Relaxed surfaces of LaCa4Te5 (R-3m)

Miller indices refer to the conventional cell with roughly a = 4.5 Å, c = 55.1 Å. A slab's termination, or an adsorbate's site, needn't be the most stable one. Unless it was free, the lattice is the bulk crystal's, which may come from another functional.

A (1 0 -1 10) slab (16 Ca, 4 La and 20 Te atoms), relaxed in r2SCAN+rVV10:
40
Lattice="4.4845 0 0 0 22.5775 0 0 0 25.3129" pbc="T T F"
Te 0 9.327 7.685
Te 0 13.8 7.724
Te 0 0.206 7.813
Te 0 4.694 7.837
Te 0 18.293 7.774
Ca 2.242 11.563 7.979
Ca 2.242 16.038 7.971
Ca 2.242 20.526 8.008
Ca 2.242 2.426 8.058
La 2.242 7.053 8.144
Ca 0 13.786 10.917
Ca 0 0.175 11.022
La 0 9.229 11.021
Te 2.242 11.581 11.044
Ca 0 18.262 10.977
Te 2.242 2.421 11.139
Ca 0 4.659 11.068
Te 2.242 16.026 11.064
Te 2.242 20.509 11.104
Te 2.242 6.873 11.243
Te 0 13.787 14.07
Te 0 0.15 14.209
Te 0 4.633 14.248
Ca 2.242 16 14.245
Te 0 18.239 14.174
Ca 2.242 2.398 14.336
Te 0 9.078 14.269
La 2.242 11.43 14.292
Ca 2.242 20.484 14.291
Ca 2.242 6.873 14.396
La 0 13.606 17.169
Ca 0 0.133 17.305
Ca 0 4.622 17.341
Ca 0 9.097 17.334
Ca 0 18.233 17.255
Te 2.242 2.366 17.539
Te 2.242 15.966 17.476
Te 2.242 20.453 17.5
Te 2.242 6.859 17.589
Te 2.242 11.333 17.628

A (1 0 -1 13) slab (16 Ca, 4 La and 20 Te atoms), relaxed in r2SCAN+rVV10 with the first 15 atoms held:
40
Lattice="4.4845 0 0 -2.2423 25.0077 0 0 0 26.8685" pbc="T T F"
Te 0 20.523 11.505
Ca 2.242 18.298 11.779
Te 0 16.071 12.055
Ca 2.242 13.859 12.317
Te 0 11.647 12.579
La 2.242 9.326 12.941
Te 0 7.004 13.303
Ca 2.242 4.793 13.565
Te 0 2.581 13.828
Ca 2.242 0.354 14.103
Te 2.242 23.137 14.378
Ca 0 20.911 14.652
Te 2.242 18.685 14.927
Ca 0 16.473 15.19
Te 2.242 14.261 15.452
Ca 0 24.429 7.95
Te 2.242 22.274 8.008
Ca 0 20.05 8.466
Te 2.242 17.859 8.565
Ca 0 15.65 9.004
Te 2.242 13.444 9.098
Te 2.242 9.028 9.57
Ca 0 11.254 9.561
La 0 6.824 10.224
Te 2.242 4.463 10.302
Ca 0 2.308 10.685
Te 2.242 0.012 10.946
Ca 2.242 22.747 11.208
La 0 11.823 15.839
Te 2.242 9.55 16.25
Ca 0 7.364 16.347
Te 2.242 5.176 16.774
Ca 0 2.969 16.89
Te 2.242 0.766 17.314
Ca 2.242 23.564 17.429
Te 0 21.366 17.866
Ca 2.242 19.177 17.961
Te 0 16.986 18.434
La 2.242 14.601 18.552
Te 0 12.509 18.992

A (1 0 -1 13) slab (32 Ca, 8 La and 40 Te atoms), relaxed in r2SCAN+rVV10 with the first 30 atoms held:
80
Lattice="8.969 0 0 -2.2423 25.0077 0 0 0 27.1306" pbc="T T F"
Te 0 20.523 11.505
Te 4.485 20.523 11.505
Ca 2.242 18.298 11.779
Ca 6.727 18.298 11.779
Te 0 16.071 12.055
Te 4.485 16.071 12.055
Ca 2.242 13.859 12.317
Ca 6.727 13.859 12.317
Te 0 11.647 12.579
Te 4.485 11.647 12.579
La 2.242 9.326 12.941
La 6.727 9.326 12.941
Te 0 7.004 13.303
Te 4.485 7.004 13.303
Ca 2.242 4.793 13.565
Ca 6.727 4.793 13.565
Te 0 2.581 13.828
Te 4.485 2.581 13.828
Ca 2.242 0.354 14.103
Ca 6.727 0.354 14.103
Te 2.242 23.137 14.378
Te 6.727 23.137 14.378
Ca 0 20.911 14.652
Ca 4.485 20.911 14.652
Te 2.242 18.685 14.927
Te 6.727 18.685 14.927
Ca 0 16.473 15.19
Ca 4.485 16.473 15.19
Te 2.242 14.261 15.452
Te 6.727 14.261 15.452
Te 2.28 22.145 7.981
Te 6.689 22.145 7.981
Ca 0 23.917 7.979
Ca 4.485 20.018 8.439
Ca 0 20.001 8.452
Te 2.248 17.799 8.58
Te 6.721 17.797 8.58
Ca 0.002 15.636 9.004
Ca 4.483 15.633 9.004
Te 2.242 13.415 9.102
Te 6.728 13.414 9.104
Te 2.243 9.033 9.559
Te 6.727 9.007 9.584
Ca -0.003 11.254 9.56
Ca 4.488 11.255 9.559
La 0.026 6.817 10.237
La 4.459 6.816 10.237
Te 2.242 4.412 10.277
Te 6.727 4.473 10.286
Te 2.242 0.07 10.803
Ca -0.061 2.289 10.796
Ca 4.546 2.289 10.796
Te 6.727 0.062 10.92
Ca 2.302 22.759 11.102
Ca 6.667 22.759 11.102
La -0.019 11.883 15.871
La 4.503 11.883 15.871
Te 6.727 9.488 16.237
Ca 0.053 7.328 16.308
Ca 4.432 7.328 16.308
Te 2.242 9.577 16.253
Te 2.242 5.15 16.803
Te 6.727 5.189 16.8
Ca -0.011 2.944 16.891
Ca 4.496 2.944 16.891
Te 2.242 0.764 17.309
Te 6.727 0.761 17.334
Ca 2.24 23.538 17.422
Ca 6.729 23.537 17.422
Te 0 21.349 17.884
Te 4.484 21.351 17.876
Ca 2.242 19.146 17.958
Ca 6.727 19.148 17.958
Te -0.003 16.96 18.443
Te 4.488 16.96 18.444
La 2.242 14.628 18.52
La 6.727 14.596 18.509
Ca 6.727 10.647 19.004
Te 0.066 12.451 19.173
Te 4.418 12.452 19.173

A (1 0 -1 13) slab (32 Ca, 8 La and 40 Te atoms), relaxed in r2SCAN+rVV10:
80
Lattice="8.969 0 0 -2.2423 25.0077 0 0 0 27.1306" pbc="T T F"
Te 0.001 20.12 7.516
Te 4.485 16.018 8.142
Ca 1.995 17.982 8.14
Ca 6.974 17.983 8.139
Te -0.001 15.703 8.241
Te 0.003 11.51 8.792
Te 4.482 11.494 8.766
Ca 2.295 13.699 8.8
Ca 6.675 13.696 8.8
Te -0.003 7.003 9.604
Te 4.488 7.007 9.602
La 2.237 9.349 9.582
La 6.732 9.354 9.573
Ca 2.244 4.793 10.035
Te -0.001 2.618 10.128
Te 4.485 2.617 10.128
Ca 6.726 4.809 10.165
Ca 2.242 0.399 10.496
Ca 6.727 0.417 10.499
Ca 0 20.973 10.504
Te 2.264 23.21 10.571
Te 6.705 23.21 10.572
Ca 4.484 21.07 11.009
Te 2.278 18.725 11.12
Te 6.691 18.726 11.118
Ca 4.485 16.467 11.325
Ca 0 16.439 11.384
Te 2.251 14.271 11.799
Te 6.718 14.27 11.799
La 0.001 11.93 12.102
La 4.484 11.922 12.099
Te 2.24 9.619 12.675
Te 6.729 9.621 12.667
Ca -0.011 7.4 12.83
Ca 4.496 7.402 12.828
Te 2.243 5.2 13.075
Te 6.726 5.222 13.238
Ca -0.019 2.972 13.363
Ca 4.503 2.971 13.364
Te 6.727 0.735 13.572
Te 2.242 0.75 13.558
Ca 2.224 23.521 13.767
Ca 6.745 23.521 13.768
Te 0.001 21.271 13.893
Te 4.484 21.293 14.056
Ca 2.231 19.09 14.303
Ca 6.738 19.093 14.301
Te -0.002 16.872 14.464
Te 4.486 16.874 14.455
La 2.243 14.57 15.031
La 6.726 14.562 15.028
Te 0.009 12.222 15.332
Te 4.476 12.221 15.331
Ca 6.727 10.054 15.746
Ca 2.242 10.026 15.805
Te 0.036 7.766 16.012
Te 4.449 7.767 16.011
Ca 2.243 5.423 16.122
Ca 2.242 1.068 16.632
Ca 6.727 1.086 16.635
Te 0.021 3.283 16.559
Te 4.463 3.283 16.559
Ca 6.727 5.52 16.627
Ca 0.001 21.683 16.966
Te 2.241 23.875 17.002
Te 6.728 23.874 17.003
Ca 4.483 21.7 17.096
La 4.489 17.144 17.549
Te 2.239 19.486 17.529
Te 6.73 19.49 17.527
La -0.005 17.138 17.558
Ca 0.052 12.797 18.331
Ca 4.432 12.793 18.331
Te 6.724 14.983 18.339
Te 2.245 14.998 18.365
Te 6.728 10.789 18.889
Ca -0.248 8.509 18.992
Ca 4.732 8.511 18.991
Te 2.242 10.475 18.989
Te 6.726 6.373 19.615

A (10-17) slab (24 Ca, 6 La and 30 Te atoms), relaxed in r2SCAN+rVV10:
60
Lattice="8.969 0 0 -2.2423 20.5979 0 0 0 26.103" pbc="T T F"
Te 2.244 4.742 7.599
Ca 0.246 6.835 8.321
Ca 4.235 6.838 8.339
Te 6.729 8.787 8.431
Te 2.235 9.098 8.552
Ca 4.536 11.09 9.048
Ca -0.053 11.064 9.187
Te 2.238 13.258 9.243
Te 6.73 13.269 9.24
Te 2.237 17.828 9.721
Te 6.731 17.816 9.722
La 4.473 15.537 9.844
La 0.01 15.535 9.85
Ca -0.006 19.988 10.23
Ca 4.489 19.963 10.242
Te 4.507 1.569 10.441
Te -0.025 1.577 10.458
Ca 2.248 3.78 10.553
Ca 6.717 3.658 11.035
Te -0.039 5.999 11.281
Te 4.521 6.004 11.289
Ca 6.734 8.246 11.639
Ca 2.23 8.268 11.692
Te 4.495 10.468 12.039
Te -0.012 10.434 12.21
Ca 2.226 12.67 12.472
Ca 6.743 12.676 12.492
Te 0.001 14.846 12.866
Te 4.484 14.831 12.85
La 2.251 17.181 13.05
La 6.718 17.18 13.053
Te -0.001 19.515 13.237
Te 4.485 19.53 13.253
Ca 0.017 1.093 13.631
Ca 4.468 1.088 13.611
Te 2.254 3.33 13.893
Te 6.716 3.295 14.064
Ca 0.012 5.495 14.411
Ca 4.478 5.517 14.464
Te 2.281 7.764 14.822
Te 6.691 7.76 14.814
Ca 4.495 10.105 15.068
Ca -0.006 9.983 15.55
Te 2.267 12.186 15.645
Te 6.704 12.194 15.662
Ca 0.006 14.374 15.873
Ca 4.48 14.399 15.861
La -0.01 18.826 16.253
La 4.496 18.824 16.259
Te 2.238 16.546 16.381
Te 6.732 16.534 16.382
Te 0.004 0.505 16.86
Te 4.481 0.494 16.863
Ca 2.295 2.699 16.916
Ca 6.676 2.673 17.055
Te 0.007 4.665 17.551
Te 4.482 4.976 17.672
Ca 1.996 6.928 17.782
Ca 6.976 6.925 17.764
Te -0.002 9.021 18.504
